Relaxed structures from a DFT study of interstitial Co at the 30° Shockley partial in Si (Fd-3m)

They can include metastable forms and reference structures, such as a clean host or a free molecule. Learned potentials proposed many of the starting structures, and made any amorphous part.

The defect in the dipole's cell (CoSi576, charge +3, net moment 2 μB), relaxed in r2SCAN:
577
Lattice="20.5541 -18.8822 0.9265 19.5229 18.8822 -0.7957 0 0 15.3992" pbc="T T T"
Si 11.991 9.026 -0.313
Si 27.561 9.835 -0.274
Si 25.377 6.675 -0.181
Si 25.359 9.026 -0.187
Si 14.231 9.802 -0.2
Si 14.26 12.169 -0.18
Si 16.549 3.529 -0.081
Si 23.223 3.534 -0.075
Si 16.496 5.886 -0.149
Si 23.167 5.888 -0.127
Si 18.721 6.665 -0.122
Si 18.704 9.023 -0.139
Si 20.926 9.806 -0.138
Si 20.937 12.164 -0.108
Si 16.5 12.946 -0.117
Si 23.155 12.951 -0.138
Si 23.194 15.309 -0.067
Si 21.017 2.741 -0.043
Si 16.563 15.306 -0.04
Si 18.801 16.104 -0.02
Si 12.377 -0.409 0.143
Si 18.921 -0.397 0.091
Si 14.55 0.389 0.073
Si 21.129 0.387 0.074
Si 19.053 -2.751 0.186
Si 12.422 -2.776 0.267
Si 25.764 -2.743 0.263
Si 28.092 -6.657 0.411
Si 10.287 -6.03 0.432
Si 10.282 -3.722 0.434
Si 30.327 -5.838 0.516
Si 30.333 -3.442 0.461
Si 8.045 -6.716 0.55
Si 5.876 -2.767 0.665
Si 32.616 -2.756 0.819
Si 5.954 -0.387 0.842
Si 3.787 0.414 0.938
Si 39.553 -0.41 1.068
Si 37.36 0.395 1.122
Si 32.938 -0.424 1.212
Si 4.064 2.767 1.165
Si 6.332 3.533 1.242
Si 6.377 5.897 1.323
Si 33.13 3.603 1.42
Si 33.134 5.947 1.469
Si 8.626 6.648 1.523
Si 30.907 2.915 1.588
Si 28.686 6.736 1.583
Si 28.683 9.075 1.625
Si 10.875 9.835 1.586
Si 9.185 -0.62 1.713
Si 10.948 2.696 1.682
Si 13.133 5.878 1.684
Si 26.497 5.904 1.737
Si 15.355 9.026 1.738
Si 24.249 9.802 1.746
Si 13.172 3.516 1.765
Si 26.546 3.546 1.775
Si 19.839 5.882 1.811
Si 15.364 6.664 1.761
Si 22.055 6.665 1.799
Si 22.034 9.02 1.785
Si 17.586 9.805 1.782
Si 17.606 12.166 1.812
Si 24.252 12.153 1.771
Si 19.834 12.951 1.824
Si 28.852 -0.357 1.927
Si 24.5 0.402 1.948
Si 30.977 0.579 1.924
Si 17.678 2.744 1.866
Si 24.344 2.753 1.851
Si 19.897 3.525 1.871
Si 19.889 15.31 1.901
Si 22.112 16.108 1.878
Si 15.596 -0.399 2.046
Si 22.288 -0.398 1.993
Si 11.244 0.371 2.04
Si 17.804 0.39 2.009
Si 17.964 -16.118 2.096
Si 20.189 -15.32 2.078
Si 20.183 -3.532 2.119
Si 15.727 -2.754 2.132
Si 22.404 -2.752 2.127
Si 20.242 -12.96 2.156
Si 15.825 -12.157 2.203
Si 22.472 -12.176 2.172
Si 15.824 -9.806 2.231
Si 22.492 -9.813 2.203
Si 18.041 -9.026 2.197
Si 18.019 -6.67 2.184
Si 24.718 -6.668 2.229
Si 13.572 -5.903 2.244
Si 20.238 -5.889 2.176
Si 13.526 -3.549 2.194
Si 26.919 -3.508 2.229
Si 11.388 -9.06 2.344
Si 24.725 -9.034 2.251
Si 26.952 -5.88 2.31
Si 9.169 -2.879 2.325
Si 29.154 -2.694 2.333
Si 29.2 -9.853 2.408
Si 11.374 -6.721 2.369
Si 31.45 -6.665 2.472
Si 6.939 -5.95 2.493
Si 6.96 -3.611 2.542
Si 33.701 -5.92 2.664
Si 33.751 -3.556 2.744
Si 7.256 0.371 2.693
Si 36.014 -2.781 2.817
Si 2.719 -0.405 2.856
Si 0.526 0.399 2.911
Si 36.283 -0.425 3.038
Si 34.113 0.389 3.123
Si 7.477 2.71 3.152
Si 34.194 2.763 3.304
Co 29.722 1.625 3.414
Si 32.048 6.73 3.419
Si 9.747 3.435 3.538
Si 29.833 3.842 3.51
Si 9.751 5.825 3.481
Si 29.781 6.128 3.542
Si 11.991 9.026 3.538
Si 11.986 6.646 3.582
Si 27.577 9.82 3.581
Si 14.315 2.736 3.731
Si 27.642 2.786 3.704
Si 16.491 5.882 3.701
Si 23.177 5.886 3.722
Si 18.717 6.663 3.728
Si 25.387 6.677 3.671
Si 18.703 9.022 3.71
Si 25.364 9.029 3.662
Si 14.229 9.806 3.652
Si 20.926 9.807 3.712
Si 14.253 12.175 3.678
Si 20.943 12.166 3.739
Si 16.493 12.948 3.738
Si 23.164 12.953 3.71
Si 21.026 2.743 3.805
Si 16.542 3.524 3.77
Si 23.236 3.531 3.778
Si 16.55 15.309 3.821
Si 23.217 15.312 3.777
Si 18.787 16.103 3.836
Si 18.958 -0.395 3.924
Si 25.563 -0.372 3.924
Si 27.801 0.342 3.941
Si 21.164 0.389 3.906
Si 21.276 -16.115 3.999
Si 16.881 -15.316 4.043
Si 23.516 -15.321 4.021
Si 19.061 -2.75 4.033
Si 12.225 -0.426 4.048
Si 14.439 0.386 3.952
Si 16.916 -12.958 4.114
Si 23.577 -12.96 4.101
Si 19.137 -12.172 4.088
Si 19.149 -9.812 4.119
Si 21.374 -9.03 4.124
Si 21.358 -6.669 4.109
Si 16.907 -5.891 4.11
Si 23.588 -5.891 4.14
Si 16.851 -3.537 4.056
Si 23.538 -3.527 4.074
Si 12.415 -2.772 4.124
Si 25.77 -2.734 4.121
Si 25.818 -12.187 4.165
Si 12.511 -9.818 4.243
Si 25.844 -9.819 4.189
Si 14.72 -9.025 4.166
Si 14.695 -6.674 4.158
Si 28.084 -9.043 4.306
Si 28.092 -6.663 4.261
Si 10.244 -5.91 4.29
Si 10.223 -3.55 4.298
Si 30.347 -3.462 4.323
Si 8.043 -6.716 4.403
Si 30.331 -5.851 4.362
Si 5.918 -2.786 4.507
Si 6.133 -0.425 4.63
Si 32.631 -2.758 4.666
Si 3.924 0.395 4.742
Si 32.976 -0.424 5.006
Si 39.491 -0.411 4.952
Si 37.294 0.393 5.021
Si 30.885 0.536 4.99
Si 4.084 2.758 5.005
Si 6.346 3.523 5.076
Si 33.108 3.595 5.24
Si 6.385 5.89 5.164
Si 33.129 5.938 5.326
Si 30.895 2.844 5.389
Si 8.63 6.645 5.368
Si 10.874 9.835 5.436
Si 10.92 2.683 5.547
Si 13.124 5.868 5.537
Si 28.682 6.744 5.525
Si 28.683 9.08 5.506
Si 13.157 3.501 5.619
Si 26.493 5.902 5.594
Si 15.358 6.656 5.611
Si 22.057 6.665 5.646
Si 15.353 9.02 5.586
Si 22.034 9.019 5.633
Si 17.586 9.801 5.631
Si 24.249 9.8 5.596
Si 24.248 12.15 5.625
Si 17.683 2.745 5.711
Si 24.351 2.75 5.709
Si 19.899 3.527 5.717
Si 26.56 3.544 5.651
Si 19.841 5.882 5.658
Si 17.61 12.161 5.658
Si 19.837 12.95 5.67
Si 19.897 15.309 5.743
Si 22.122 16.109 5.717
Si 15.632 -0.399 5.85
Si 17.83 0.392 5.829
Si 24.459 0.398 5.845
Si 20.178 -15.321 5.934
Si 28.968 -0.469 5.877
Si 22.256 -0.401 5.857
Si 17.951 -16.12 5.957
Si 20.235 -12.962 6.009
Si 22.464 -12.178 6.024
Si 18.039 -9.029 6.049
Si 18.015 -6.673 6.038
Si 20.235 -5.893 6.029
Si 13.533 -3.553 6.042
Si 20.179 -3.535 5.971
Si 15.733 -2.754 5.973
Si 22.398 -2.755 5.98
Si 11.091 0.352 5.988
Si 15.82 -12.163 6.051
Si 15.821 -9.81 6.084
Si 22.485 -9.817 6.054
Si 24.718 -9.043 6.102
Si 24.709 -6.681 6.08
Si 13.578 -5.906 6.087
Si 26.906 -3.541 6.086
Si 11.389 -9.062 6.175
Si 11.378 -6.724 6.171
Si 26.941 -5.902 6.159
Si 29.152 -2.784 6.207
Si 29.201 -9.855 6.257
Si 31.446 -6.666 6.329
Si 6.933 -5.952 6.349
Si 9.144 -2.868 6.302
Si 6.942 -3.615 6.421
Si 33.691 -5.91 6.524
Si 33.736 -3.542 6.612
Si 7.092 0.401 6.644
Si 35.995 -2.772 6.677
Si 2.779 -0.404 6.651
Si 0.582 0.398 6.719
Si 36.151 -0.408 6.93
Si 9.142 -0.617 6.957
Si 33.938 0.408 7.03
Si 7.449 2.728 7.022
Si 34.144 2.772 7.158
Si 9.744 5.83 7.335
Si 32.026 6.716 7.273
Si 9.732 3.444 7.395
Si 29.825 3.564 7.383
Si 29.822 5.92 7.395
Si 11.982 6.646 7.433
Si 11.991 9.024 7.387
Si 27.562 9.837 7.436
Si 16.496 5.886 7.549
Si 25.378 6.673 7.525
Si 25.359 9.024 7.512
Si 14.231 9.802 7.5
Si 14.259 12.169 7.522
Si 14.328 2.737 7.577
Si 27.652 2.753 7.576
Si 16.549 3.529 7.617
Si 23.23 3.533 7.629
Si 23.168 5.887 7.574
Si 18.721 6.665 7.576
Si 18.704 9.023 7.56
Si 20.926 9.806 7.562
Si 20.938 12.164 7.59
Si 16.499 12.946 7.582
Si 23.156 12.951 7.561
Si 23.195 15.309 7.631
Si 27.799 0.404 7.717
Si 21.02 2.742 7.653
Si 16.563 15.306 7.66
Si 18.801 16.104 7.678
Si 21.288 -16.116 7.841
Si 12.377 -0.408 7.842
Si 18.919 -0.397 7.783
Si 25.602 -0.409 7.764
Si 14.551 0.39 7.771
Si 21.127 0.387 7.765
Si 16.849 -15.323 7.893
Si 23.527 -15.324 7.86
Si 23.581 -12.964 7.945
Si 19.128 -12.178 7.94
Si 16.842 -3.536 7.908
Si 23.528 -3.543 7.925
Si 19.052 -2.752 7.884
Si 16.905 -12.964 7.966
Si 25.823 -12.196 8.01
Si 19.145 -9.819 7.97
Si 25.844 -9.827 8.037
Si 14.708 -9.033 8.018
Si 21.369 -9.037 7.975
Si 14.683 -6.681 8.011
Si 21.354 -6.678 7.96
Si 16.896 -5.892 7.961
Si 23.58 -5.901 7.99
Si 12.423 -2.775 7.966
Si 25.753 -2.76 7.971
Si 12.493 -9.818 8.095
Si 28.086 -6.671 8.115
Si 10.288 -6.03 8.134
Si 10.282 -3.721 8.134
Si 28.082 -9.05 8.157
Si 30.328 -5.87 8.229
Si 30.34 -3.491 8.193
Si 8.045 -6.715 8.252
Si 5.877 -2.766 8.363
Si 32.603 -2.731 8.536
Si 5.955 -0.387 8.539
Si 3.789 0.414 8.635
Si 39.551 -0.41 8.763
Si 37.357 0.393 8.816
Si 4.065 2.767 8.864
Si 6.332 3.532 8.942
Si 32.813 -0.386 8.971
Si 6.377 5.896 9.023
Si 33.11 3.604 9.126
Si 33.132 5.944 9.178
Si 8.626 6.645 9.224
Si 30.902 2.87 9.34
Si 28.692 6.73 9.312
Si 28.684 9.067 9.331
Si 10.877 9.826 9.291
Si 9.185 -0.619 9.413
Si 10.948 2.696 9.382
Si 13.133 5.878 9.384
Si 26.5 5.899 9.439
Si 15.356 9.024 9.437
Si 24.249 9.803 9.445
Si 13.172 3.516 9.465
Si 26.54 3.544 9.497
Si 19.838 5.881 9.51
Si 15.365 6.662 9.46
Si 22.054 6.665 9.499
Si 22.034 9.02 9.484
Si 17.587 9.804 9.481
Si 17.607 12.165 9.509
Si 24.252 12.153 9.47
Si 19.835 12.951 9.522
Si 17.678 2.743 9.563
Si 24.342 2.744 9.557
Si 19.897 3.525 9.568
Si 19.891 15.309 9.598
Si 22.113 16.108 9.576
Si 15.596 -0.399 9.743
Si 22.26 -0.404 9.691
Si 28.827 -0.394 9.688
Si 11.245 0.371 9.739
Si 17.803 0.39 9.706
Si 24.46 0.389 9.663
Si 17.958 -16.12 9.793
Si 20.183 -15.322 9.775
Si 20.176 -3.537 9.819
Si 15.727 -2.754 9.831
Si 22.394 -2.758 9.828
Si 20.239 -12.964 9.855
Si 15.82 -12.16 9.905
Si 22.468 -12.181 9.871
Si 15.822 -9.809 9.933
Si 22.487 -9.82 9.903
Si 18.038 -9.029 9.897
Si 18.016 -6.674 9.885
Si 24.708 -6.682 9.931
Si 13.571 -5.904 9.944
Si 20.233 -5.894 9.877
Si 13.527 -3.55 9.893
Si 26.9 -3.537 9.936
Si 11.387 -9.061 10.047
Si 24.719 -9.044 9.951
Si 26.94 -5.899 10.012
Si 9.169 -2.878 10.025
Si 29.126 -2.721 10.028
Si 30.888 0.611 9.961
Si 29.2 -9.856 10.11
Si 11.375 -6.723 10.069
Si 31.455 -6.68 10.181
Si 6.938 -5.947 10.194
Si 6.959 -3.609 10.241
Si 33.701 -5.917 10.364
Si 33.751 -3.552 10.441
Si 7.255 0.371 10.393
Si 36.016 -2.781 10.515
Si 2.723 -0.405 10.551
Si 0.531 0.399 10.604
Si 36.291 -0.427 10.732
Si 34.124 0.378 10.814
Si 7.477 2.709 10.852
Si 34.197 2.758 11.001
Si 32.027 6.718 11.12
Si 9.747 3.434 11.239
Si 29.789 3.719 11.23
Si 9.751 5.824 11.182
Si 29.786 6.029 11.239
Si 11.993 9.021 11.241
Si 11.987 6.643 11.285
Si 27.575 9.824 11.279
Si 14.316 2.736 11.43
Si 27.653 2.767 11.417
Si 16.491 5.882 11.401
Si 23.175 5.886 11.421
Si 18.717 6.662 11.427
Si 25.385 6.679 11.369
Si 18.703 9.022 11.409
Si 25.364 9.03 11.36
Si 14.231 9.803 11.351
Si 20.926 9.807 11.411
Si 14.257 12.171 11.373
Si 20.943 12.166 11.438
Si 16.496 12.946 11.436
Si 23.164 12.953 11.409
Si 21.021 2.742 11.504
Si 16.543 3.523 11.469
Si 23.227 3.531 11.477
Si 16.556 15.306 11.515
Si 23.216 15.312 11.477
Si 18.791 16.103 11.533
Si 18.948 -0.397 11.626
Si 25.522 -0.403 11.626
Si 21.15 0.388 11.609
Si 27.695 0.4 11.571
Si 21.276 -16.115 11.695
Si 16.88 -15.317 11.74
Si 23.516 -15.32 11.719
Si 19.057 -2.752 11.734
Si 12.226 -0.426 11.748
Si 14.441 0.386 11.652
Si 16.918 -12.959 11.813
Si 23.577 -12.96 11.8
Si 19.137 -12.174 11.787
Si 19.147 -9.815 11.819
Si 21.371 -9.036 11.824
Si 21.352 -6.677 11.81
Si 16.904 -5.893 11.81
Si 23.578 -5.901 11.84
Si 16.848 -3.539 11.757
Si 23.524 -3.543 11.775
Si 12.416 -2.771 11.823
Si 25.745 -2.75 11.82
Si 25.818 -12.187 11.865
Si 12.508 -9.832 11.943
Si 25.844 -9.82 11.889
Si 14.714 -9.028 11.866
Si 14.693 -6.678 11.858
Si 28.084 -9.043 12.007
Si 28.093 -6.665 11.961
Si 10.244 -5.91 11.989
Si 10.224 -3.549 11.997
Si 30.347 -3.463 12.008
Si 8.042 -6.714 12.102
Si 30.332 -5.85 12.062
Si 5.917 -2.785 12.207
Si 6.132 -0.424 12.33
Si 32.633 -2.745 12.358
Si 3.923 0.396 12.441
Si 30.937 0.612 12.424
Si 39.507 -0.411 12.646
Si 32.989 -0.414 12.708
Si 37.318 0.395 12.705
Si 4.083 2.759 12.704
Si 6.345 3.523 12.776
Si 33.134 3.613 12.944
Si 6.385 5.891 12.864
Si 33.142 5.951 13.02
Si 30.933 2.869 13.059
Si 8.63 6.646 13.069
Si 10.875 9.838 13.137
Si 10.921 2.682 13.247
Si 13.125 5.866 13.238
Si 28.687 6.739 13.191
Si 28.683 9.073 13.196
Si 13.158 3.499 13.32
Si 26.534 3.553 13.333
Si 26.494 5.906 13.29
Si 15.359 6.655 13.311
Si 22.056 6.666 13.344
Si 15.354 9.019 13.286
Si 22.033 9.02 13.332
Si 17.586 9.8 13.331
Si 24.248 9.8 13.294
Si 24.247 12.15 13.325
Si 28.994 -0.358 13.414
Si 17.682 2.745 13.412
Si 24.339 2.747 13.408
Si 19.897 3.526 13.418
Si 19.84 5.882 13.358
Si 17.61 12.161 13.358
Si 19.838 12.95 13.37
Si 19.897 15.309 13.443
Si 22.122 16.109 13.417
Si 17.829 0.391 13.533
Si 24.434 0.393 13.537
Si 20.183 -15.318 13.632
Si 15.631 -0.399 13.552
Si 22.241 -0.403 13.561
Si 17.959 -16.118 13.651
Si 20.239 -12.959 13.708
Si 15.828 -12.154 13.749
Si 22.467 -12.173 13.724
Si 18.041 -9.026 13.748
Si 18.016 -6.672 13.738
Si 20.234 -5.892 13.729
Si 13.533 -3.553 13.742
Si 20.176 -3.536 13.672
Si 15.732 -2.754 13.674
Si 22.393 -2.756 13.68
Si 11.091 0.352 13.688
Si 15.825 -9.804 13.782
Si 22.49 -9.812 13.753
Si 24.723 -9.034 13.802
Si 24.718 -6.669 13.779
Si 13.577 -5.906 13.786
Si 26.921 -3.512 13.775
Si 11.387 -9.063 13.87
Si 11.378 -6.726 13.87
Si 26.953 -5.88 13.856
Si 29.158 -2.691 13.853
Si 29.202 -9.853 13.957
Si 31.447 -6.661 14.026
Si 6.932 -5.951 14.047
Si 9.143 -2.868 14.002
Si 6.942 -3.614 14.121
Si 33.696 -5.914 14.217
Si 33.745 -3.549 14.293
Si 7.091 0.4 14.345
Si 36.004 -2.776 14.371
Si 2.78 -0.404 14.353
Si 0.584 0.399 14.421
Si 36.195 -0.413 14.614
Si 9.142 -0.617 14.656
Si 34.004 0.42 14.683
Si 7.448 2.728 14.722
Si 34.17 2.78 14.851
Si 29.832 3.579 15.04
Si 9.744 5.83 15.035
Si 32.031 6.721 14.963
Si 9.732 3.443 15.095
Si 29.824 5.931 15.066
Si 11.982 6.647 15.133
Si 27.655 2.77 15.246
Si 27.831 0.425 15.335
Si 14.329 2.736 15.278
Si 25.626 -0.394 15.431
Si 21.289 -16.115 15.541
Si 16.869 -15.318 15.593
Si 23.528 -15.322 15.561
Si 23.583 -12.961 15.645
Si 19.135 -12.173 15.64
Si 16.842 -3.535 15.608
Si 23.537 -3.534 15.621
Si 16.913 -12.959 15.663
Si 25.825 -12.191 15.71
Si 19.149 -9.814 15.669
Si 25.847 -9.82 15.736
Si 14.71 -9.03 15.715
Si 21.374 -9.032 15.675
Si 14.684 -6.679 15.71
Si 21.359 -6.672 15.659
Si 16.896 -5.891 15.661
Si 23.586 -5.893 15.688
Si 12.495 -9.814 15.791
Si 28.086 -9.04 15.856
